Relaxed structures from a DFT study of these cases:
- a Si dangling bond (backed by two Si and one O) near the interface of HfO2/SiO2 on Si(001)
- a Si dangling bond (backed by two Si and one O) with Al in place of the Si near the interface of HfO2/SiO2 on Si(001)

They can include metastable forms and reference structures, such as a clean host or a free molecule. Learned potentials proposed many of the starting structures, and made any amorphous part.

A periodic cell (AlH3Hf33O130Si121), relaxed in r2SCAN:
288
Lattice="10.8885 0 0 0 10.8885 0 1.0762 -0.3654 37.9438" pbc="T T T"
O 2.854 2.748 0.127
O 8.319 8.13 0.179
Si 9.465 9.283 0.244
Si 4.037 3.87 0.271
Si 1.593 1.75 0.406
Si 2.008 7.064 0.36
Si 4.105 9.405 0.405
Si 7.203 6.987 0.482
Si 7.516 1.815 0.553
Si 9.187 3.598 0.591
Si 0.246 8.165 1.527
Si 2.829 0.07 1.603
Si 5.678 2.798 1.638
Si 8.49 0.037 1.699
Si 3.035 5.481 1.706
Si 5.637 8.214 1.73
Si 0.106 2.785 1.844
Si 8.312 5.404 1.786
Si 4.275 1.398 2.966
Si 9.788 6.816 2.988
Si 1.531 9.55 2.988
Si 7.038 9.594 3.035
Si 6.929 4.122 3.147
Si 1.567 4.18 3.062
Si 4.346 6.823 3.118
Si 9.786 1.314 3.183
Si 5.634 0.049 4.376
Si 8.351 2.725 4.431
Si 2.935 2.76 4.37
Si 0.22 5.515 4.433
Si 2.915 8.21 4.377
Si 8.408 8.19 4.362
Si 0.26 -0.031 4.485
Si 5.649 5.487 4.525
Si 1.609 1.394 5.782
Si 6.983 1.385 5.781
Si 4.256 4.104 5.8
Si 9.736 4.114 5.763
Si 1.573 6.871 5.781
Si 7.061 6.858 5.798
Si 9.738 9.523 5.793
Si 4.287 9.565 5.755
Si 8.366 0.022 7.116
Si 0.215 2.755 7.123
Si 5.643 2.755 7.143
Si 2.914 5.495 7.135
Si 5.663 8.214 7.131
Si 2.955 0.041 7.155
Si 8.398 5.471 7.157
Si 0.209 8.187 7.166
Si 4.312 1.404 8.524
Si 9.719 1.396 8.477
Si 1.557 4.141 8.491
Si 7.012 4.109 8.505
Si 4.3 6.833 8.493
Si 9.747 6.827 8.536
Si 1.572 9.561 8.506
Si 7.029 9.566 8.503
Si 11.059 0.024 9.835
Si 2.946 2.809 9.837
Si 5.696 0.05 9.865
Si 8.363 2.741 9.873
Si 5.66 5.474 9.866
Si 11.096 5.465 9.895
Si 2.95 8.2 9.86
Si 8.369 8.192 9.877
Si 1.551 1.428 11.103
Si 9.697 4.117 11.24
Si 1.582 6.842 11.229
Si 7.003 6.833 11.246
Si 4.356 9.559 11.193
Si 9.706 9.564 11.25
Si 7.029 1.382 11.288
Si 4.312 4.133 11.259
Si 2.967 0.108 12.396
Si 11.079 2.714 12.51
Si 5.663 2.755 12.642
Si 2.975 5.539 12.609
Si 8.351 5.489 12.635
Si 5.686 8.214 12.635
Si 11.107 8.218 12.572
Si 8.329 -0.029 12.69
Si 1.669 9.637 13.744
Si 1.611 4.078 13.803
Si 4.29 1.316 13.919
Si 9.77 1.324 13.938
Si 6.98 4.119 14.046
Si 4.259 6.949 14.04
Si 9.708 6.952 13.97
Si 6.981 9.527 14.172
Si 2.664 2.495 15.083
Al 10.752 5.108 15.052
Si 0.555 0.202 15.17
Si 8.614 2.871 15.225
Si 3.275 8.793 15.216
Si 5.079 10.426 15.25
Si 5.835 5.789 15.319
Si 8.195 7.907 15.476
O 1.572 1.401 15.624
O 9.686 3.974 15.754
O 7.052 6.782 15.774
O 3.132 3.275 16.433
O 8.047 2.07 16.538
O 11.195 10.259 16.569
H 5.342 -0.02 16.65
O 5.075 5.461 16.727
O 2.483 8.654 16.683
O 8.887 8.13 16.963
Si 1.284 9.373 17.533
O 10.11 5.915 17.828
O 6.418 3.566 17.855
Si 7.786 2.71 18.002
Si 2.587 3.38 17.951
O 1.045 3.967 17.983
Si 5.274 4.677 18.116
Si 9.799 7.495 18.152
O 11.226 8.252 18.216
O 9.163 3.489 18.446
O 2.672 1.92 18.613
O 3.783 4.257 18.643
Si 10.47 4.481 18.557
O 1.969 10.271 18.693
O 7.369 1.561 19.034
O 5.935 5.578 19.291
Si 2.061 0.762 19.54
O 9.033 7.648 19.603
O 11.444 1.276 19.893
O 6.644 10.078 19.985
O 10.677 4.756 20.129
Si 7.508 0.552 20.269
O 9.11 0.268 20.396
Si 6.376 5.189 20.801
O 2.918 0.572 20.89
Si 10.363 1.034 21.043
O 7.826 4.545 21.077
Si 9.214 7.97 21.192
Hf 5.992 8.803 21.32
O 5.28 4.15 21.431
O 6.367 6.661 21.506
O 10.38 8.946 21.528
O 7.089 1.188 21.683
O 3.25 5.755 21.657
Hf 9.729 4.473 21.783
O 10.013 2.426 21.879
O 4.135 8.234 21.867
O 7.87 8.555 22.012
O 9.343 6.577 22.076
O 1.54 7.687 22.144
O 2.851 3.139 22.169
Si 3.887 4.363 22.19
O 10.988 0.273 22.333
Si 3.007 7.183 22.36
O 5.379 10.279 22.585
Hf 3.147 1.031 22.8
O 11.288 4.805 23.116
Hf 0.676 9.23 23.103
Hf 7.582 6.629 23.311
O 2.564 9.95 23.286
Hf 6.57 0.843 23.56
O 4.902 1.965 23.592
O 1.573 1.807 23.715
O 3.834 4.604 23.846
O 6.464 5.011 23.812
O 8.855 4.859 23.93
Hf 10.419 1.539 23.951
O 8.398 1.981 24.012
O 3.341 7.21 24.036
O 5.877 7.62 24.018
Hf 4.425 9.189 24.123
Hf 1.837 3.824 24.159
O 11.447 7.83 24.643
Hf 10.419 6.03 24.712
O 10.624 10.604 24.729
O 8.717 7.45 24.77
O 6.204 10.14 24.904
O 3.705 0.339 25.046
Hf 7.499 3.611 25.003
Hf 5.035 5.929 24.975
O 10.992 3.076 25.247
O 1.371 5.481 25.442
O 6.575 1.67 25.558
Hf 4.536 2.205 25.725
O 2.707 3.008 25.886
O 5.581 4.016 25.922
Hf 2.142 7.316 25.997
O 3.704 8.77 26.023
O 6.688 6.277 26.315
O 3.747 6.024 26.496
O 8.591 9.771 26.516
O 9.784 5.998 26.59
Hf 6.806 -0.246 26.767
O 1.445 0.776 26.842
Hf 8.29 7.587 26.769
Hf 10.51 10.422 26.781
O 7.989 3.761 26.897
O 1.269 9.12 26.857
Hf 3.008 10.473 26.895
O 9.915 1.456 27.027
Hf 0.929 2.716 27.148
O 4.679 0.884 27.347
O 6.487 8.811 27.556
Hf 6.501 4.916 27.882
O 9.965 7.947 28.005
O 1.927 6.899 28.056
O 7.258 1.133 28.196
O 10.382 3.917 28.192
O 2.234 3.789 28.308
Hf 8.868 2.499 28.372
O 4.897 3.662 28.439
Hf 3.366 5.473 28.482
O 8.017 6.174 28.534
Hf 9.95 5.859 28.737
O 5.213 6.386 28.839
O 2.762 9.719 28.855
O 10.609 10.335 28.867
Hf 0.825 8.515 28.967
Hf 5.588 1.88 29.203
O 0.916 1.87 29.34
O 7.29 3.476 29.397
Hf 5.755 8.326 29.386
O 5.397 10.484 29.653
O 3.718 1.509 29.892
O 11.057 6.943 30.103
Hf 2.346 2.973 30.194
O 9.271 1.886 30.266
O 2.892 5.116 30.369
O 7.37 8.205 30.366
Hf 3.59 10.363 30.512
Hf 10.89 0.494 30.578
O 9.53 4.67 30.73
O 4.391 8.472 30.881
O 0.919 9.366 30.875
O 5.842 2.508 31.232
Hf 7.92 3.252 31.388
O 1.933 0.864 31.599
O 1.046 3.693 31.647
Si 10.568 4.511 31.949
Si 7.702 8.409 31.934
O 3.495 3.388 32.061
O 7.064 4.934 32.07
Hf 11.157 7.874 32.131
O 9.165 7.849 32.193
O 9.872 0.096 32.269
O 2.387 7.217 32.25
O 7.453 9.957 32.306
Si 4.822 2.604 32.507
Hf 2.506 5.191 32.453
O 7.801 1.713 32.618
O 11.228 5.822 32.611
O 3.2 9.844 32.69
O 6.492 7.596 32.753
Si 8.399 0.252 32.915
O 4.249 1.123 32.879
O 4.715 5.949 32.938
Si 2.735 0.481 32.987
Hf 4.047 7.959 32.952
O 9.749 3.602 33.056
Si 6.365 5.942 33.089
O 5.432 3.321 33.839
O 11.187 8.726 33.92
O 1.915 0.784 34.31
O 2.426 5.209 34.415
O 8.252 0.075 34.539
O 7.175 5.841 34.502
Si 9.971 3.448 34.718
O 3.403 7.627 34.808
O 11.496 2.891 35.058
O 8.774 2.522 35.244
O 9.246 7.476 35.231
O 3.476 2.548 35.319
O 9.628 4.923 35.272
Si 1.945 1.965 35.435
Si 5.103 2.805 35.368
Si 2.43 6.463 35.434
Si 10.743 8.148 35.352
O 6.188 1.577 35.516
Si 8.475 6.069 35.466
Si 7.801 1.252 35.552
O 11.81 6.99 35.722
O 5.432 3.817 36.607
O 10.798 9.235 36.589
O 1.853 1.282 36.902
O 2.862 5.902 36.899
O 7.858 6.005 36.968
O 8.152 0.796 37.052
H 5.831 9.613 37.139
H 10.749 3.656 37.206
O 4.101 7.903 37.868

A periodic cell (AlH3Hf33O130Si121, charge +1, net moment 1 μB), relaxed in r2SCAN:
288
Lattice="10.8885 0 0 0 10.8885 0 1.0762 -0.3654 37.9438" pbc="T T T"
O 2.843 2.759 0.155
O 8.309 8.141 0.204
Si 9.461 9.288 0.241
Si 4.031 3.875 0.27
Si 1.583 1.757 0.407
Si 2.003 7.066 0.354
Si 4.099 9.414 0.412
Si 7.511 1.82 0.549
Si 7.198 6.99 0.48
Si 9.181 3.607 0.595
Si 0.239 8.167 1.538
Si 2.821 0.078 1.617
Si 5.672 2.801 1.648
Si 8.483 0.044 1.707
Si 3.026 5.486 1.717
Si 5.629 8.218 1.739
Si 8.305 5.409 1.799
Si 0.095 2.792 1.856
Si 4.265 1.407 2.976
Si 9.779 6.824 2.997
Si 1.519 9.558 2.996
Si 7.029 9.601 3.042
Si 1.555 4.189 3.072
Si 4.333 6.833 3.125
Si 9.772 1.323 3.193
Si 6.917 4.129 3.156
Si 5.623 0.058 4.393
Si 2.923 2.768 4.389
Si 2.902 8.22 4.395
Si 8.396 8.197 4.38
Si 0.246 -0.024 4.5
Si 8.337 2.735 4.451
Si 0.206 5.523 4.455
Si 5.634 5.495 4.539
Si 1.593 1.403 5.797
Si 6.968 1.396 5.799
Si 4.243 4.114 5.816
Si 9.717 4.124 5.784
Si 1.558 6.886 5.801
Si 7.044 6.865 5.811
Si 9.724 9.532 5.809
Si 4.273 9.577 5.77
Si 8.351 0.03 7.14
Si 11.086 2.763 7.148
Si 2.937 0.051 7.181
Si 5.627 2.767 7.171
Si 2.898 5.505 7.159
Si 8.375 5.48 7.185
Si 5.647 8.222 7.153
Si 11.083 8.204 7.197
Si 4.291 1.418 8.546
Si 9.7 1.405 8.501
Si 6.985 4.123 8.54
Si 1.537 4.153 8.511
Si 4.282 6.845 8.515
Si 1.553 9.585 8.543
Si 7.012 9.574 8.52
Si 9.731 6.837 8.554
Si 5.679 0.061 9.887
Si 11.04 0.054 9.889
Si 2.921 2.824 9.869
Si 8.347 2.751 9.904
Si 5.626 5.489 9.915
Si 11.077 5.476 9.926
Si 2.928 8.207 9.89
Si 8.353 8.198 9.903
Si 1.522 1.479 11.162
Si 4.338 9.568 11.206
Si 7.008 1.394 11.307
Si 9.681 4.126 11.27
Si 4.26 4.151 11.306
Si 1.563 6.848 11.263
Si 6.993 6.844 11.276
Si 9.686 9.567 11.278
Si 2.94 0.119 12.412
Si 11.07 2.784 12.614
Si 11.085 8.215 12.615
Si 8.316 -0.016 12.71
Si 5.636 2.772 12.658
Si 2.907 5.538 12.693
Si 8.335 5.483 12.678
Si 5.673 8.231 12.658
Si 1.657 9.641 13.763
Si 4.252 1.344 13.913
Si 9.761 1.323 13.96
Si 1.484 4.207 13.999
Si 9.701 6.918 14.001
Si 4.247 6.962 14.049
Si 6.951 4.115 14.072
Si 6.96 9.555 14.185
Si 2.626 2.532 15.104
Si 0.549 0.201 15.204
Si 8.579 2.843 15.246
Si 3.288 8.809 15.219
Si 5.81 5.797 15.343
Si 5.062 10.472 15.264
Al 10.667 5.269 15.512
Si 8.178 7.907 15.471
O 1.556 1.412 15.639
O 9.619 3.955 15.784
O 7.032 6.793 15.783
O 3.186 3.226 16.462
O 8.035 2.018 16.556
O 11.216 10.248 16.599
H 5.326 0.018 16.665
O 5.044 5.479 16.747
O 2.52 8.658 16.687
O 8.92 8.081 16.944
Si 1.319 9.355 17.546
O 10.257 5.835 17.598
O 6.438 3.588 17.797
Si 7.774 2.698 18.005
Si 2.636 3.315 17.979
O 1.073 3.873 17.989
Si 5.282 4.672 18.122
Si 9.864 7.43 18.091
O 11.282 8.179 18.169
O 9.168 3.475 18.436
Si 10.505 4.416 18.533
O 2.727 1.857 18.629
O 3.807 4.22 18.668
O 1.982 10.223 18.729
O 7.319 1.597 19.066
O 5.957 5.561 19.29
O 9.125 7.488 19.548
Si 2.093 0.719 19.572
O 0.594 1.258 19.902
O 6.651 10.071 19.964
O 10.663 4.832 20.065
O 9.127 0.279 20.311
Si 7.516 0.54 20.26
Si 6.396 5.177 20.805
O 2.947 0.528 20.916
Si 10.363 1.021 21.02
O 7.852 4.546 21.074
Si 9.275 7.919 21.135
Hf 6.014 8.799 21.316
O 5.31 4.126 21.429
O 10.44 8.915 21.42
O 6.377 6.65 21.498
O 3.285 5.734 21.644
O 7.143 1.143 21.697
O 10.03 2.427 21.834
Hf 9.76 4.466 21.765
O 4.154 8.223 21.836
O 7.924 8.523 21.924
O 9.398 6.564 22.07
O 1.565 7.659 22.126
O 2.884 3.117 22.167
Si 3.917 4.345 22.19
O 10.931 0.24 22.323
Si 3.037 7.166 22.341
O 5.403 10.267 22.584
Hf 3.176 1.014 22.823
O 11.317 4.785 23.087
Hf 0.689 9.205 23.062
Hf 7.613 6.618 23.284
O 2.566 9.927 23.28
Hf 6.595 0.828 23.573
O 4.935 1.959 23.595
O 1.574 1.787 23.684
O 3.858 4.594 23.841
O 6.493 5.01 23.803
Hf 10.429 1.52 23.946
O 8.884 4.843 23.894
O 8.417 1.976 24.002
O 3.371 7.2 24.017
O 5.908 7.62 23.989
Hf 1.857 3.806 24.148
Hf 4.443 9.175 24.115
O 11.464 7.818 24.613
Hf 10.44 6.018 24.692
O 8.734 7.437 24.749
O 10.643 10.591 24.723
O 6.214 10.131 24.91
O 3.715 0.334 25.023
Hf 7.523 3.604 24.994
Hf 5.061 5.927 24.963
O 11.013 3.065 25.235
O 1.392 5.472 25.417
O 6.603 1.663 25.561
Hf 4.563 2.202 25.727
O 2.725 2.989 25.87
O 5.604 4.011 25.907
Hf 2.158 7.306 25.981
O 3.721 8.759 26.01
O 6.703 6.273 26.305
O 3.766 6.018 26.481
O 8.605 9.761 26.505
O 9.805 5.99 26.569
Hf 6.82 -0.258 26.773
O 1.46 0.766 26.835
Hf 8.309 7.578 26.755
O 1.285 9.108 26.841
Hf 10.524 10.411 26.773
O 8.009 3.756 26.887
Hf 3.022 10.463 26.88
O 9.93 1.447 27.019
Hf 0.943 2.705 27.138
O 4.697 0.867 27.335
O 6.507 8.797 27.555
Hf 6.518 4.909 27.872
O 1.936 6.884 28.039
O 9.985 7.938 27.989
O 7.275 1.124 28.197
O 10.4 3.91 28.183
O 2.254 3.775 28.296
Hf 8.883 2.492 28.365
O 4.916 3.644 28.417
Hf 3.379 5.463 28.467
O 8.038 6.167 28.519
Hf 9.97 5.854 28.723
O 5.228 6.372 28.831
O 2.778 9.707 28.839
O 10.626 10.325 28.86
Hf 0.843 8.508 28.955
Hf 5.603 1.871 29.2
O 0.929 1.862 29.334
O 7.305 3.471 29.39
Hf 5.769 8.313 29.381
O 5.407 10.472 29.644
O 3.732 1.5 29.888
O 11.07 6.942 30.095
Hf 2.359 2.966 30.187
O 9.285 1.88 30.26
O 2.905 5.111 30.358
O 7.383 8.196 30.365
Hf 3.599 10.353 30.501
Hf 10.903 0.487 30.57
O 9.544 4.665 30.725
O 4.402 8.464 30.877
O 0.943 9.362 30.866
O 5.857 2.502 31.229
Hf 7.935 3.249 31.38
O 1.946 0.863 31.597
O 1.061 3.691 31.642
Si 10.583 4.509 31.943
Si 7.716 8.406 31.931
O 3.51 3.387 32.055
O 7.079 4.928 32.072
Hf 11.17 7.872 32.12
O 2.4 7.216 32.248
O 9.179 7.848 32.194
O 9.887 0.089 32.265
O 7.466 9.954 32.305
Hf 2.521 5.189 32.443
Si 4.835 2.604 32.503
O 7.82 1.713 32.618
O 11.242 5.821 32.604
O 3.217 9.844 32.687
O 6.506 7.592 32.753
Si 8.414 0.25 32.91
O 4.261 1.127 32.889
O 4.727 5.947 32.935
Hf 4.061 7.958 32.945
Si 2.75 0.481 32.983
O 9.766 3.604 33.056
Si 6.377 5.939 33.085
O 5.44 3.324 33.84
O 11.2 8.72 33.918
O 1.929 0.783 34.309
O 2.435 5.207 34.411
O 8.265 0.075 34.538
O 7.183 5.838 34.505
Si 9.983 3.45 34.713
O 3.416 7.627 34.807
O 11.506 2.892 35.066
O 8.788 2.523 35.249
O 9.255 7.475 35.241
O 3.485 2.545 35.334
O 9.638 4.922 35.278
Si 10.754 8.144 35.347
Si 1.953 1.964 35.431
Si 5.111 2.805 35.364
Si 2.441 6.463 35.425
Si 7.812 1.254 35.544
O 6.199 1.582 35.52
Si 8.483 6.066 35.462
O 11.823 6.992 35.732
O 5.433 3.813 36.614
O 10.8 9.231 36.593
O 1.853 1.285 36.906
O 2.872 5.904 36.898
O 7.865 6.005 36.97
O 8.155 0.8 37.053
H 10.753 3.674 37.217
H 5.826 9.625 37.15
O 4.092 7.914 37.886

A periodic cell (AlH3Hf33O130Si121, charge +2), relaxed in r2SCAN:
288
Lattice="10.8885 0 0 0 10.8885 0 1.0762 -0.3654 37.9438" pbc="T T T"
O 2.837 2.768 0.179
O 8.307 8.146 0.226
Si 9.459 9.29 0.229
Si 4.028 3.88 0.259
Si 2.002 7.065 0.339
Si 1.577 1.761 0.399
Si 4.098 9.42 0.401
Si 7.511 1.824 0.534
Si 7.197 6.989 0.47
Si 9.183 3.613 0.584
Si 0.239 8.168 1.54
Si 2.82 0.082 1.616
Si 5.672 2.803 1.648
Si 8.479 0.049 1.707
Si 3.022 5.49 1.72
Si 5.627 8.222 1.737
Si 8.305 5.409 1.8
Si 0.088 2.795 1.857
Si 4.262 1.411 2.97
Si 9.777 6.826 2.992
Si 1.516 9.562 2.991
Si 7.027 9.603 3.035
Si 1.551 4.191 3.066
Si 4.329 6.839 3.12
Si 9.766 1.327 3.192
Si 6.913 4.132 3.153
Si 5.621 0.062 4.394
Si 2.92 2.77 4.392
Si 2.898 8.225 4.399
Si 8.393 8.199 4.382
Si 0.242 -0.022 4.501
Si 8.332 2.739 4.457
Si 0.201 5.524 4.458
Si 5.629 5.497 4.54
Si 1.587 1.406 5.795
Si 6.963 1.398 5.799
Si 4.239 4.118 5.815
Si 9.713 4.127 5.785
Si 1.554 6.888 5.799
Si 7.039 6.867 5.808
Si 9.721 9.534 5.807
Si 4.269 9.582 5.769
Si 8.348 0.032 7.145
Si 2.932 0.054 7.185
Si 5.621 2.77 7.176
Si 11.082 2.764 7.154
Si 2.895 5.506 7.164
Si 8.368 5.483 7.191
Si 5.642 8.224 7.157
Si 11.078 8.207 7.202
Si 4.284 1.421 8.547
Si 9.695 1.406 8.503
Si 6.978 4.125 8.543
Si 1.532 4.155 8.512
Si 4.279 6.848 8.516
Si 1.549 9.588 8.544
Si 7.007 9.575 8.521
Si 9.726 6.839 8.554
Si 5.672 0.062 9.893
Si 11.037 0.057 9.899
Si 2.914 2.827 9.878
Si 8.341 2.752 9.911
Si 5.62 5.491 9.926
Si 11.072 5.478 9.933
Si 2.923 8.209 9.896
Si 8.348 8.198 9.91
Si 1.515 1.484 11.171
Si 4.333 9.568 11.207
Si 7.001 1.394 11.309
Si 9.677 4.126 11.271
Si 4.249 4.154 11.313
Si 1.559 6.85 11.265
Si 6.99 6.844 11.281
Si 9.682 9.566 11.281
Si 2.934 0.12 12.423
Si 11.063 2.792 12.636
Si 11.083 8.213 12.626
Si 8.312 -0.016 12.713
Si 5.628 2.775 12.664
Si 2.893 5.541 12.711
Si 8.331 5.476 12.693
Si 5.667 8.23 12.666
Si 1.656 9.638 13.77
Si 4.245 1.349 13.916
Si 9.757 1.317 13.963
Si 1.456 4.229 14.021
Si 9.71 6.901 14.003
Si 6.942 4.11 14.079
Si 4.242 6.963 14.055
Si 6.959 9.553 14.182
Si 2.611 2.541 15.117
Si 0.543 0.196 15.218
Si 3.29 8.813 15.23
Si 8.567 2.829 15.256
Si 5.066 10.481 15.274
Si 5.801 5.794 15.357
Si 8.182 7.897 15.479
O 1.546 1.414 15.635
Al 10.642 5.291 15.613
O 9.605 3.952 15.762
O 7.029 6.789 15.776
O 3.183 3.228 16.465
O 8.037 2.003 16.564
O 11.218 10.239 16.605
H 5.34 0.026 16.671
O 2.525 8.66 16.692
O 5.034 5.482 16.754
O 8.927 8.067 16.944
O 10.27 5.818 17.572
Si 1.323 9.349 17.559
O 6.45 3.599 17.769
Si 7.772 2.695 18.013
Si 2.643 3.305 17.99
O 1.078 3.865 17.989
Si 5.288 4.669 18.129
Si 9.869 7.423 18.099
O 11.293 8.158 18.159
O 9.175 3.467 18.425
Si 10.513 4.398 18.549
O 2.73 1.838 18.615
O 3.817 4.205 18.672
O 1.978 10.215 18.739
O 7.298 1.61 19.077
O 5.966 5.556 19.288
O 9.129 7.472 19.543
Si 2.096 0.715 19.582
O 0.6 1.262 19.903
O 6.652 10.071 19.958
O 10.663 4.844 20.064
O 9.13 0.291 20.282
Si 7.516 0.538 20.262
Si 6.403 5.178 20.809
O 2.956 0.527 20.917
Si 10.36 1.023 21.015
O 7.859 4.542 21.061
Si 9.28 7.92 21.134
Hf 6.015 8.804 21.323
O 5.316 4.128 21.427
O 10.452 8.913 21.396
O 6.388 6.653 21.493
O 3.289 5.733 21.638
O 7.157 1.132 21.703
O 10.031 2.431 21.824
Hf 9.759 4.466 21.779
O 4.155 8.222 21.817
O 7.933 8.529 21.918
O 9.401 6.566 22.066
O 1.569 7.658 22.119
O 2.892 3.115 22.165
Si 3.922 4.345 22.189
O 10.915 0.236 22.318
Si 3.041 7.166 22.334
O 5.397 10.273 22.585
Hf 3.184 1.014 22.829
O 11.323 4.787 23.083
Hf 0.692 9.202 23.055
Hf 7.617 6.627 23.286
O 2.565 9.926 23.275
Hf 6.598 0.827 23.579
O 4.941 1.963 23.598
O 1.573 1.785 23.675
O 3.861 4.596 23.839
O 6.499 5.017 23.798
Hf 10.431 1.516 23.947
O 8.889 4.842 23.884
O 8.42 1.979 24
O 3.377 7.204 24.01
O 5.911 7.628 23.978
Hf 1.862 3.805 24.145
Hf 4.442 9.178 24.117
O 11.468 7.817 24.606
Hf 10.445 6.017 24.692
O 8.74 7.439 24.748
O 10.648 10.589 24.72
O 6.215 10.132 24.91
O 3.717 0.335 25.018
Hf 7.525 3.605 24.991
Hf 5.064 5.931 24.959
O 11.017 3.066 25.23
O 1.397 5.471 25.414
O 6.608 1.664 25.563
Hf 4.568 2.205 25.73
O 2.728 2.988 25.865
O 5.607 4.014 25.9
Hf 2.16 7.306 25.977
O 3.723 8.76 26.009
O 6.706 6.274 26.3
O 3.769 6.019 26.477
O 8.606 9.761 26.503
O 9.807 5.988 26.567
O 1.462 0.767 26.833
Hf 8.311 7.58 26.754
O 1.286 9.108 26.837
Hf 10.525 10.411 26.77
Hf 6.821 10.627 26.776
O 8.011 3.756 26.884
Hf 3.022 10.463 26.878
O 9.931 1.448 27.013
Hf 0.944 2.705 27.134
O 4.698 0.864 27.333
O 6.513 8.792 27.554
Hf 6.519 4.909 27.867
O 1.935 6.881 28.034
O 9.987 7.936 27.986
O 7.277 1.121 28.197
O 10.401 3.908 28.182
O 2.257 3.772 28.293
Hf 8.884 2.491 28.361
O 4.918 3.638 28.407
Hf 3.379 5.462 28.461
O 8.039 6.166 28.516
Hf 9.971 5.853 28.718
O 5.228 6.368 28.828
O 2.778 9.704 28.834
O 10.627 10.324 28.857
Hf 0.844 8.508 28.95
Hf 5.604 1.869 29.194
O 0.929 1.86 29.333
O 7.305 3.47 29.386
Hf 5.773 8.309 29.378
O 5.406 10.465 29.637
O 3.735 1.497 29.889
O 11.069 6.943 30.095
Hf 2.36 2.963 30.183
O 9.283 1.879 30.259
O 2.905 5.111 30.354
O 7.386 8.193 30.365
Hf 3.599 10.348 30.494
Hf 10.903 0.486 30.566
O 9.544 4.661 30.726
O 4.404 8.46 30.877
O 0.947 9.362 30.862
O 5.86 2.497 31.227
Hf 7.935 3.246 31.373
O 1.948 0.863 31.596
O 1.065 3.691 31.641
Si 10.586 4.508 31.941
Si 7.717 8.407 31.93
O 3.513 3.388 32.051
O 7.081 4.925 32.074
Hf 11.17 7.87 32.109
O 2.401 7.216 32.247
O 9.18 7.851 32.2
O 9.889 0.087 32.264
O 7.465 9.956 32.304
Hf 2.523 5.19 32.433
Si 4.837 2.602 32.497
O 7.824 1.717 32.626
O 11.243 5.82 32.603
O 3.221 9.843 32.687
O 6.508 7.592 32.753
Si 8.416 0.25 32.905
O 4.261 1.131 32.9
O 4.728 5.946 32.934
Hf 4.064 7.958 32.937
Si 2.752 0.479 32.979
O 9.773 3.602 33.059
Si 6.378 5.94 33.08
O 5.439 3.323 33.837
O 11.208 8.714 33.916
O 1.931 0.783 34.309
O 2.431 5.203 34.408
O 8.269 0.073 34.537
O 7.183 5.838 34.504
Si 9.985 3.449 34.71
O 3.42 7.625 34.809
O 11.506 2.892 35.077
O 3.487 2.543 35.349
O 8.795 2.523 35.261
O 9.64 4.919 35.285
O 9.259 7.473 35.251
Si 10.761 8.138 35.338
Si 1.953 1.964 35.423
Si 5.112 2.803 35.354
Si 2.443 6.462 35.413
Si 7.815 1.254 35.534
O 6.202 1.584 35.526
Si 8.485 6.064 35.453
O 11.83 6.994 35.747
O 5.431 3.812 36.613
O 10.799 9.231 36.59
O 1.851 1.286 36.906
O 2.877 5.899 36.893
O 7.867 6.005 36.968
O 8.151 0.796 37.05
H 5.822 9.631 37.139
H 10.768 3.692 37.217
O 4.089 7.918 37.893
